Relaxed structures from a DFT study of these cases:
- an inhibitor layer of butylphosphonic acid (bound by BuPO3H2 + OH* → PC4H10O3* + H2O) on hydroxylated monoclinic ZrO2(-111), with 4.5 bridging OH per nm²
- a full inhibitor layer of butylphosphonic acid (bound by BuPO3H2 + OH* → PC4H10O3* + H2O) on hydroxylated monoclinic ZrO2(-111), with 4.5 bridging OH per nm²

They can include metastable forms and reference structures, such as a clean host or a free molecule. Learned potentials proposed many of the starting structures, and made any amorphous part.

A slab (C20H57O88P5Zr36), relaxed in r2SCAN+rVV10 with the first 45 atoms held:
206
Lattice="11.9703 0 0 -4.9808 11.1149 0 0 0 32.5" pbc="T T F"
H 0.136 2.003 6.001
H 6.455 5.707 6.001
H 0.808 9.414 6
H 7.439 2.711 6.131
H 1.79 6.416 6.131
H -3.862 10.115 6.135
O -0.314 2.757 6.399
O 6.005 6.461 6.4
O 0.357 10.167 6.4
O 7.946 3.331 6.665
O 2.297 7.037 6.664
O -3.355 10.739 6.665
O 10.665 0.424 7.316
O 5.014 4.129 7.315
O -0.636 7.834 7.316
O 4.149 0.677 7.63
O 8.146 0.699 7.563
Zr 9.684 2.355 7.648
O -1.501 4.382 7.631
O 2.496 4.404 7.561
Zr 4.033 6.059 7.648
O -3.155 8.109 7.562
O 4.819 8.087 7.63
Zr -1.617 9.764 7.648
Zr 3.741 2.632 8.046
Zr -1.91 6.337 8.046
Zr 4.411 10.042 8.046
Zr 6.226 0.108 8.101
Zr 0.575 3.813 8.1
Zr 6.894 7.518 8.101
O 1.751 2.014 8.175
O 8.07 5.719 8.178
O 2.42 9.424 8.178
Zr 0.501 0.4 8.405
Zr 6.821 4.106 8.405
Zr 1.17 7.811 8.405
O 5.89 2.14 8.743
O 0.24 5.845 8.743
O 6.559 9.55 8.743
O -0.659 2.231 9.026
O 5.661 5.936 9.027
O 0.01 9.641 9.027
O 8.57 3.07 9.241
O 2.919 6.775 9.241
O -2.731 10.48 9.241
O 3.809 3.042 9.988
O -1.842 6.72 9.984
O 4.467 10.443 9.981
O 6.689 0.199 10.314
O 1.029 3.899 10.326
O 7.348 7.602 10.311
O 0.241 0.322 10.542
O 6.565 4.022 10.546
O 0.918 7.722 10.542
Zr 5.545 2.045 10.875
Zr -0.099 5.746 10.88
Zr 6.21 9.453 10.865
O 4.242 0.473 10.982
O 4.905 7.874 11.016
O -1.399 4.162 11.06
Zr 0.411 9.746 11.119
Zr -0.266 2.342 11.181
Zr 8.621 3.543 11.247
Zr 6.053 6.053 11.154
Zr -2.677 10.965 11.228
Zr 2.971 7.254 11.267
O 9.754 1.737 11.442
O 4.102 5.444 11.442
O -1.535 9.151 11.422
Zr 8.439 0.153 11.593
Zr 2.803 3.862 11.593
Zr -2.842 7.57 11.574
O 1.813 1.881 11.835
O 8.125 5.577 11.848
O 2.459 9.278 11.875
O 7.308 2.002 12.109
O 1.661 5.683 12.106
O -3.982 9.395 12.061
O 5.158 10.277 12.446
O 4.527 2.883 12.487
O -1.116 6.605 12.468
O 0.508 10.335 13.108
O -0.149 2.816 13.248
O 6.13 6.556 13.168
O 8.955 3.687 13.441
O -2.322 11.075 13.379
O 3.294 7.379 13.467
O 8.087 0.068 13.713
O 2.461 3.747 13.738
O -3.188 7.497 13.679
Zr 1.579 1.721 13.949
O 0.204 0.19 13.952
Zr 7.86 5.49 13.958
Zr 2.187 9.197 14.015
O 0.886 7.61 14.131
O 6.533 3.926 14.218
Zr -3.622 9.513 14.24
Zr 7.696 2.094 14.314
Zr 2.042 5.768 14.31
Zr 4.563 3.348 14.503
Zr -1.114 7.078 14.494
Zr 5.215 10.751 14.451
Zr -0.583 11.016 14.619
Zr -1.343 3.652 14.715
O 0.118 5.12 14.714
Zr 5.015 7.364 14.727
O 6.452 8.913 14.665
O 5.813 1.489 14.769
O 9.743 1.655 14.806
O 4.088 5.391 14.884
O -1.6 9.116 14.876
O 3.332 1.691 15.084
O -2.37 5.492 15.08
O 3.938 9.173 15.111
O 6.906 6.34 15.664
O 0.93 9.927 15.726
O 0.717 1.858 16.021
H 0.482 9.137 16.078
O -3.466 10.559 16.215
O 8.012 2.955 16.328
O 1.954 6.289 16.398
O 6.045 11.072 16.511
O -0.392 7.329 16.557
P 0.489 0.462 16.723
H 1.648 2.715 16.746
O 4.725 3.433 16.801
O -1.535 3.451 16.89
O 5.153 7.318 16.982
P 6.459 6.562 17.118
H 9.955 0.775 17.258
O 2.177 3.422 17.293
H 5.792 4.505 17.329
P 0.791 6.713 17.285
P 9.116 2.814 17.375
H 8.691 6.879 17.563
H -0.283 4.857 17.704
H 7.83 8.396 17.731
O 9.319 1.325 17.817
P 3.612 3.256 17.808
O 6.328 5.183 17.833
H 2.117 8.528 17.784
C 7.796 7.338 18.008
H 4.512 1.325 18.128
O 0.261 5.516 18.182
O 3.73 1.795 18.443
C 1.466 7.918 18.424
C 0.679 0.771 18.492
H -0.427 8.948 18.51
H 1.186 1.729 18.607
H 3.74 5.422 18.614
H 1.318 10.683 18.565
H 8.678 4.653 18.783
H -2.631 10.559 18.843
H -0.336 0.915 18.875
C 8.571 3.574 18.908
H 7.497 3.382 18.956
C 3.766 4.449 19.123
H 2.135 7.399 19.114
C 0.453 8.81 19.147
C -3.573 10.836 19.328
H -4.176 9.926 19.394
H -0.674 3.04 19.538
H 4.775 4.347 19.53
H -2.071 6.619 19.478
C 7.811 7.117 19.525
C 1.04 10.178 19.499
H 1.724 4.523 19.806
H 7.417 6.124 19.757
H 3.089 9.59 19.911
H 7.144 7.83 20.023
H -2.393 8.258 19.971
H 0.263 10.786 19.979
C -2.746 7.231 20.088
H 0.101 8.309 20.057
C 9.246 3.094 20.191
C 2.721 4.399 20.235
H -1.153 4.571 20.226
H 9.157 2.006 20.258
C -1.263 3.488 20.344
C 2.261 10.101 20.407
H 2.28 1.177 20.625
C 1.676 0.269 20.727
H 2.742 3.423 20.732
H 3.096 6.456 20.73
H 2.612 11.097 20.682
H 8.682 3.501 21.039
H 0.726 0.583 21.17
C 2.986 5.503 21.259
H 2.03 9.558 21.328
H -1.652 10.075 21.253
C -2.652 6.795 21.542
H 9.082 5.733 21.644
C -0.717 3.055 21.698
H 3.952 5.323 21.745
C -2.609 10.41 21.663
H 0.362 3.193 21.765
H 0.919 5.803 21.827
H -3.219 9.523 21.835
H 11.039 1.999 21.881
H -1.648 6.951 21.943
H 8.619 7.346 22.175
C 1.888 5.629 22.304
H -1.18 3.628 22.506
H -2.412 10.869 22.634
H 1.8 4.721 22.903
H 2.082 6.46 22.985
